Relaxed structures from a DFT study of SiMe3(OH) adsorbed on bare Si(100), with buckled dimers (p(2×2))

They can include metastable forms and reference structures, such as a clean host or a free molecule. Learned potentials proposed many of the starting structures, and made any amorphous part.

A slab (C3H26OSi57), relaxed in r2SCAN+rVV10 with the first 32 atoms held:
87
Lattice="10.8715 0 0 0 10.8715 0 0 0 30" pbc="T T F"
H 0.814 0.797 5.007
H 6.227 0.815 5
H 1.92 1.904 5.007
H 7.338 1.927 5
H 3.515 3.532 5.007
H 8.969 3.509 5
H 4.622 4.638 5.007
H 10.08 4.62 5
H 6.25 6.233 5.007
H 0.791 6.251 5
H 7.356 7.339 5.007
H 1.903 7.362 5
H 3.533 8.945 5
H 8.951 8.968 5.007
H 4.644 10.056 5
H 10.057 10.074 5.007
Si 0 0 5.929
Si 5.436 0 5.929
Si 2.718 2.718 5.929
Si 8.154 2.718 5.929
Si 0 5.436 5.929
Si 5.436 5.436 5.929
Si 2.718 8.154 5.929
Si 8.154 8.154 5.929
Si 4.077 1.359 7.287
Si 9.513 1.359 7.287
Si 1.359 4.077 7.287
Si 6.795 4.077 7.287
Si 4.077 6.795 7.287
Si 9.513 6.795 7.287
Si 1.359 9.513 7.287
Si 6.795 9.513 7.287
Si 8.141 0.009 8.645
Si 5.481 2.665 8.638
Si 10.83 2.764 8.646
Si 2.707 5.444 8.646
Si 8.177 5.424 8.64
Si 0.039 8.107 8.644
Si 5.391 8.201 8.641
Si 2.725 10.87 8.648
Si 1.347 1.396 9.919
Si 4.095 4.04 9.896
Si 6.787 6.817 9.886
Si 9.525 9.488 9.908
Si 6.814 1.334 10.099
Si 9.499 4.1 10.104
Si 1.37 6.771 10.097
Si 4.054 9.54 10.094
Si 5.461 5.421 11.176
Si 8.136 8.159 11.245
Si 10.87 10.87 11.217
Si 2.71 2.74 11.262
Si 5.422 0.011 11.513
Si 8.148 2.724 11.496
Si 0.003 5.434 11.528
Si 2.716 8.151 11.485
Si 4.224 6.729 12.645
Si 9.644 1.349 12.738
Si 6.634 4.071 12.747
Si 1.22 9.521 12.74
Si 4.099 1.539 12.784
Si 1.39 3.953 12.797
Si 9.505 6.946 12.773
Si 6.75 9.357 12.784
Si 2.043 0.709 13.47
Si 7.442 6.122 13.482
Si 8.816 10.175 13.493
Si 3.34 4.86 13.773
Si 0.443 2.244 14.173
Si 5.814 7.66 14.177
Si 10.418 8.631 14.189
Si 5.009 3.182 14.253
O 3.019 5.72 15.393
H 3.662 6.458 15.455
H 0.062 4.766 15.746
H 0.107 6.497 16.15
C 0.366 5.495 16.502
H 2.349 2.911 16.615
Si 2.164 5.347 16.88
C 2.672 3.64 17.363
H 10.653 5.288 17.403
H 3.753 3.551 17.48
H 2.535 7.667 17.638
C 2.793 6.673 18.011
H 3.877 6.623 18.136
H 2.195 3.368 18.309
H 2.342 6.57 19.001

A slab (C3H26OSi57), relaxed in r2SCAN+rVV10 with the first 32 atoms held:
87
Lattice="10.8715 0 0 0 10.8715 0 0 0 30" pbc="T T F"
H 0.814 0.797 5.007
H 6.227 0.815 5
H 1.92 1.904 5.007
H 7.338 1.927 5
H 3.515 3.532 5.007
H 8.969 3.509 5
H 4.622 4.638 5.007
H 10.08 4.62 5
H 6.25 6.233 5.007
H 0.791 6.251 5
H 7.356 7.339 5.007
H 1.903 7.362 5
H 3.533 8.945 5
H 8.951 8.968 5.007
H 4.644 10.056 5
H 10.057 10.074 5.007
Si 0 0 5.929
Si 5.436 0 5.929
Si 2.718 2.718 5.929
Si 8.154 2.718 5.929
Si 0 5.436 5.929
Si 5.436 5.436 5.929
Si 2.718 8.154 5.929
Si 8.154 8.154 5.929
Si 4.077 1.359 7.287
Si 9.513 1.359 7.287
Si 1.359 4.077 7.287
Si 6.795 4.077 7.287
Si 4.077 6.795 7.287
Si 9.513 6.795 7.287
Si 1.359 9.513 7.287
Si 6.795 9.513 7.287
Si 8.145 0.009 8.647
Si 5.484 2.671 8.644
Si 10.826 2.761 8.642
Si 2.707 5.447 8.641
Si 8.162 5.425 8.645
Si 0.045 8.109 8.643
Si 5.394 8.2 8.642
Si 2.73 10.863 8.645
Si 1.331 1.373 9.903
Si 4.097 4.057 9.896
Si 6.781 6.824 9.904
Si 9.536 9.49 9.907
Si 6.818 1.337 10.105
Si 9.487 4.091 10.096
Si 1.381 6.773 10.096
Si 4.064 9.539 10.097
Si 10.863 0.007 11.234
Si 2.711 2.724 11.218
Si 5.43 5.445 11.218
Si 8.147 8.164 11.236
Si 8.159 2.709 11.517
Si 10.861 5.435 11.494
Si 2.72 8.164 11.493
Si 5.446 10.867 11.517
Si 4.071 1.514 12.743
Si 1.34 3.927 12.748
Si 6.64 4.085 12.743
Si 4.228 6.816 12.75
Si 9.654 1.321 12.767
Si 9.519 6.942 12.753
Si 6.834 9.374 12.77
Si 1.212 9.507 12.752
Si 2.016 0.693 13.475
Si 3.386 4.769 13.462
Si 7.46 6.14 13.476
Si 8.771 10.257 13.783
Si 0.45 2.26 14.196
Si 4.95 3.204 14.173
Si 5.893 7.708 14.199
Si 10.442 8.584 14.202
H 7.849 2.637 15.181
H 5.521 0.314 15.255
O 8.482 10.556 15.599
H 9.105 9.933 16.024
C 7.973 2.431 16.247
C 5.762 0.216 16.316
H 9.015 2.629 16.507
H 5.576 10.051 16.607
Si 7.512 0.691 16.654
H 7.33 3.134 16.783
H 5.074 0.868 16.86
C 8.092 0.17 18.337
H 9.159 0.364 18.472
H 7.904 9.981 18.52
H 7.558 0.733 19.106

A slab (C3H26OSi57), relaxed in r2SCAN+rVV10 with the first 32 atoms held:
87
Lattice="10.8715 0 0 0 10.8715 0 0 0 30" pbc="T T F"
H 0.814 0.797 5.007
H 6.227 0.815 5
H 1.92 1.904 5.007
H 7.338 1.927 5
H 3.515 3.532 5.007
H 8.969 3.509 5
H 4.622 4.638 5.007
H 10.08 4.62 5
H 6.25 6.233 5.007
H 0.791 6.251 5
H 7.356 7.339 5.007
H 1.903 7.362 5
H 3.533 8.945 5
H 8.951 8.968 5.007
H 4.644 10.056 5
H 10.057 10.074 5.007
Si 0 0 5.929
Si 5.436 0 5.929
Si 2.718 2.718 5.929
Si 8.154 2.718 5.929
Si 0 5.436 5.929
Si 5.436 5.436 5.929
Si 2.718 8.154 5.929
Si 8.154 8.154 5.929
Si 4.077 1.359 7.287
Si 9.513 1.359 7.287
Si 1.359 4.077 7.287
Si 6.795 4.077 7.287
Si 4.077 6.795 7.287
Si 9.513 6.795 7.287
Si 1.359 9.513 7.287
Si 6.795 9.513 7.287
Si 8.14 0.014 8.643
Si 5.483 2.671 8.639
Si 10.826 2.762 8.646
Si 2.708 5.446 8.644
Si 8.166 5.425 8.645
Si 0.046 8.108 8.639
Si 5.392 8.199 8.646
Si 2.729 10.86 8.645
Si 1.342 1.381 9.905
Si 4.102 4.052 9.897
Si 6.774 6.811 9.905
Si 9.533 9.492 9.893
Si 6.813 1.341 10.1
Si 9.486 4.093 10.104
Si 1.377 6.776 10.096
Si 4.06 9.538 10.103
Si 2.718 2.721 11.221
Si 5.434 5.436 11.222
Si 8.156 8.159 11.221
Si 10.866 10.869 11.221
Si 5.431 0.016 11.515
Si 8.136 2.722 11.517
Si 0 5.431 11.501
Si 2.722 8.153 11.501
Si 1.396 3.938 12.726
Si 4.216 6.757 12.724
Si 9.506 6.939 12.747
Si 1.213 9.516 12.748
Si 9.653 1.354 12.759
Si 4.077 1.534 12.775
Si 6.617 4.073 12.778
Si 6.799 9.372 12.759
Si 2.018 0.712 13.476
Si 7.438 6.133 13.477
Si 8.86 10.165 13.518
Si 3.301 4.853 13.768
Si 0.448 2.288 14.171
Si 5.864 7.705 14.172
Si 10.449 8.574 14.212
Si 4.969 3.179 14.264
H 1.98 6.194 15.241
O 2.652 5.512 15.396
H 3.135 2.762 16.871
H 5.382 4.828 16.869
H 1.455 3.25 17.123
Si 2.966 5.202 17.1
H 5.031 6.552 17.052
C 2.487 3.449 17.42
C 4.753 5.552 17.392
H 0.788 6.26 17.63
H 2.088 7.46 17.61
C 1.833 6.436 17.895
H 2.589 3.227 18.486
H 4.972 5.477 18.461
H 1.909 6.372 18.983

A slab (C3H26OSi57), relaxed in r2SCAN+rVV10 with the first 32 atoms held:
87
Lattice="10.8715 0 0 0 10.8715 0 0 0 30" pbc="T T F"
H 0.814 0.797 5.007
H 6.227 0.815 5
H 1.92 1.904 5.007
H 7.338 1.927 5
H 3.515 3.532 5.007
H 8.969 3.509 5
H 4.622 4.638 5.007
H 10.08 4.62 5
H 6.25 6.233 5.007
H 0.791 6.251 5
H 7.356 7.339 5.007
H 1.903 7.362 5
H 3.533 8.945 5
H 8.951 8.968 5.007
H 4.644 10.056 5
H 10.057 10.074 5.007
Si 0 0 5.929
Si 5.436 0 5.929
Si 2.718 2.718 5.929
Si 8.154 2.718 5.929
Si 0 5.436 5.929
Si 5.436 5.436 5.929
Si 2.718 8.154 5.929
Si 8.154 8.154 5.929
Si 4.077 1.359 7.287
Si 9.513 1.359 7.287
Si 1.359 4.077 7.287
Si 6.795 4.077 7.287
Si 4.077 6.795 7.287
Si 9.513 6.795 7.287
Si 1.359 9.513 7.287
Si 6.795 9.513 7.287
Si 8.137 0.017 8.643
Si 5.483 2.671 8.641
Si 10.829 2.757 8.644
Si 2.709 5.445 8.645
Si 8.164 5.426 8.646
Si 0.043 8.111 8.639
Si 5.397 8.196 8.644
Si 2.728 10.861 8.647
Si 1.334 1.372 9.914
Si 4.102 4.052 9.9
Si 6.782 6.82 9.913
Si 9.53 9.496 9.89
Si 6.811 1.343 10.107
Si 9.489 4.088 10.094
Si 1.377 6.777 10.093
Si 4.066 9.537 10.094
Si 10.837 0.015 11.223
Si 2.719 2.718 11.229
Si 5.436 5.435 11.229
Si 8.139 8.189 11.223
Si 8.159 2.716 11.516
Si 0.004 5.426 11.49
Si 2.728 8.151 11.49
Si 5.438 10.867 11.516
Si 9.471 6.904 12.714
Si 1.25 9.555 12.715
Si 9.625 1.309 12.764
Si 4.08 1.514 12.767
Si 1.361 3.93 12.758
Si 6.641 4.074 12.766
Si 4.225 6.793 12.757
Si 6.845 9.4 12.763
Si 2.005 0.748 13.494
Si 3.413 4.741 13.507
Si 7.406 6.15 13.494
Si 10.341 8.684 13.992
Si 8.638 10.388 13.96
Si 0.408 2.286 14.187
Si 4.993 3.162 14.227
Si 5.868 7.745 14.187
H 1.075 5.853 15.493
H 2.32 7.117 15.501
O 8.312 10.712 15.559
H 7.644 0.508 15.741
C 1.442 6.734 16.029
Si 0.107 8.047 16.163
H 9.087 6.472 16.522
H 1.645 9.966 16.537
H 1.765 6.409 17.022
C 9.466 7.365 17.026
C 0.759 9.567 17.037
H 8.663 8.105 17.051
H 0.003 10.354 17.064
H 9.706 7.086 18.056
H 1.041 9.326 18.066

A slab (C3H26OSi57), relaxed in r2SCAN+rVV10 with the first 32 atoms held:
87
Lattice="10.8715 0 0 0 10.8715 0 0 0 30" pbc="T T F"
H 0.814 0.797 5.007
H 6.227 0.815 5
H 1.92 1.904 5.007
H 7.338 1.927 5
H 3.515 3.532 5.007
H 8.969 3.509 5
H 4.622 4.638 5.007
H 10.08 4.62 5
H 6.25 6.233 5.007
H 0.791 6.251 5
H 7.356 7.339 5.007
H 1.903 7.362 5
H 3.533 8.945 5
H 8.951 8.968 5.007
H 4.644 10.056 5
H 10.057 10.074 5.007
Si 0 0 5.929
Si 5.436 0 5.929
Si 2.718 2.718 5.929
Si 8.154 2.718 5.929
Si 0 5.436 5.929
Si 5.436 5.436 5.929
Si 2.718 8.154 5.929
Si 8.154 8.154 5.929
Si 4.077 1.359 7.287
Si 9.513 1.359 7.287
Si 1.359 4.077 7.287
Si 6.795 4.077 7.287
Si 4.077 6.795 7.287
Si 9.513 6.795 7.287
Si 1.359 9.513 7.287
Si 6.795 9.513 7.287
Si 8.137 0.017 8.643
Si 5.483 2.671 8.641
Si 10.829 2.757 8.644
Si 2.709 5.445 8.644
Si 8.164 5.426 8.646
Si 0.043 8.111 8.639
Si 5.397 8.196 8.644
Si 2.728 10.862 8.647
Si 1.335 1.373 9.913
Si 4.102 4.052 9.9
Si 6.783 6.82 9.913
Si 9.53 9.496 9.89
Si 6.811 1.343 10.107
Si 9.489 4.088 10.094
Si 1.378 6.777 10.092
Si 4.066 9.537 10.094
Si 10.837 0.017 11.222
Si 2.719 2.719 11.229
Si 5.436 5.435 11.229
Si 8.139 8.189 11.224
Si 8.159 2.716 11.516
Si 0.004 5.426 11.49
Si 2.728 8.151 11.49
Si 5.438 10.867 11.516
Si 9.471 6.904 12.715
Si 1.25 9.555 12.713
Si 9.625 1.31 12.763
Si 4.08 1.514 12.767
Si 1.361 3.93 12.758
Si 6.64 4.074 12.766
Si 4.225 6.793 12.757
Si 6.845 9.401 12.763
Si 2.004 0.748 13.494
Si 3.413 4.741 13.507
Si 7.406 6.15 13.494
Si 10.342 8.685 13.991
Si 8.638 10.389 13.96
Si 0.408 2.286 14.188
Si 4.993 3.162 14.227
Si 5.868 7.745 14.186
H 1.102 5.869 15.5
H 2.336 7.144 15.49
O 8.314 10.714 15.559
H 7.646 0.51 15.741
C 1.465 6.756 16.026
Si 0.12 8.059 16.162
H 9.106 6.479 16.53
H 1.658 9.979 16.525
H 1.799 6.442 17.02
C 9.487 7.37 17.035
C 0.767 9.588 17.024
H 0.014 10.378 17.039
H 8.685 8.11 17.069
H 9.736 7.087 18.062
H 1.042 9.357 18.057
